Relaxed structures: Au(001) on Ta2C(01−12) (anti-CdI2 structure)

The metal film is strained to fit the substrate, and the learned potential PET-MAD placed it. DFT then relaxed the substrate's upper half and the film's two nearest planes, with the rest of the film rigid.

The substrate's slab alone (15 C and 30 Ta atoms), relaxed in r2SCAN+rVV10:
45
Lattice="3.1028 7.2948 0 -9.3085 0 0 0 0 27.1189" pbc="T T F"
Ta -4.653 5.422 5.5
Ta -1.55 5.422 5.5
Ta 1.553 5.422 5.5
C -6.204 3.929 5.597
C -3.102 3.929 5.597
C 0.001 3.929 5.597
Ta -7.756 2.494 6.101
Ta -4.653 2.494 6.101
Ta -1.55 2.494 6.101
Ta -6.205 0.162 7.157
Ta -3.102 0.162 7.157
Ta 0.001 0.162 7.157
C -4.653 5.945 7.527
C -1.551 5.945 7.527
C 1.552 5.945 7.527
Ta -6.205 4.449 7.847
Ta -3.102 4.449 7.847
Ta 0.001 4.449 7.847
Ta -7.757 2.131 8.99
Ta -4.654 2.131 8.99
Ta -1.551 2.131 8.99
C -6.206 0.624 9.308
C -3.103 0.624 9.308
C 0 0.624 9.308
Ta -4.654 6.418 9.619
Ta -1.551 6.418 9.619
Ta 1.551 6.418 9.619
Ta -6.207 4.099 10.765
Ta -3.104 4.099 10.765
Ta -0.001 4.099 10.765
C -7.758 2.603 11.085
C -4.655 2.603 11.085
C -1.552 2.603 11.085
Ta -6.206 1.091 11.455
Ta -3.103 1.091 11.455
Ta 0 1.091 11.455
Ta -4.655 6.052 12.511
Ta -1.552 6.052 12.511
Ta 1.551 6.052 12.511
C -6.207 4.618 13.012
C -3.104 4.618 13.012
C -0.001 4.618 13.012
Ta -7.758 3.126 13.11
Ta -4.655 3.126 13.11
Ta -1.552 3.126 13.11

The strained film alone (32 Au atoms), relaxed in r2SCAN+rVV10:
32
Lattice="3.1028 7.2948 0 -9.3085 0 0 0 0 27.1189" pbc="T T F"
Au 0.175 0.473 15.402
Au -6.419 1.385 15.402
Au -3.704 2.297 15.402
Au -0.989 3.209 15.402
Au 1.726 4.121 15.402
Au -4.868 5.033 15.402
Au -2.153 5.945 15.402
Au 0.562 6.856 15.402
Au -4.479 0.475 17.417
Au -1.764 1.387 17.417
Au 0.951 2.299 17.417
Au -5.642 3.211 17.417
Au -2.927 4.123 17.417
Au -0.212 5.035 17.417
Au 2.503 5.947 17.417
Au -4.091 6.858 17.417
Au 0.179 0.48 19.443
Au -6.415 1.392 19.443
Au -3.7 2.304 19.443
Au -0.985 3.216 19.443
Au 1.73 4.128 19.443
Au -4.863 5.04 19.443
Au -2.148 5.952 19.443
Au 0.567 6.863 19.443
Au -4.475 0.48 21.493
Au -1.76 1.392 21.493
Au 0.955 2.304 21.493
Au -5.639 3.216 21.493
Au -2.924 4.128 21.493
Au -0.209 5.04 21.493
Au 2.506 5.952 21.493
Au -4.088 6.863 21.493
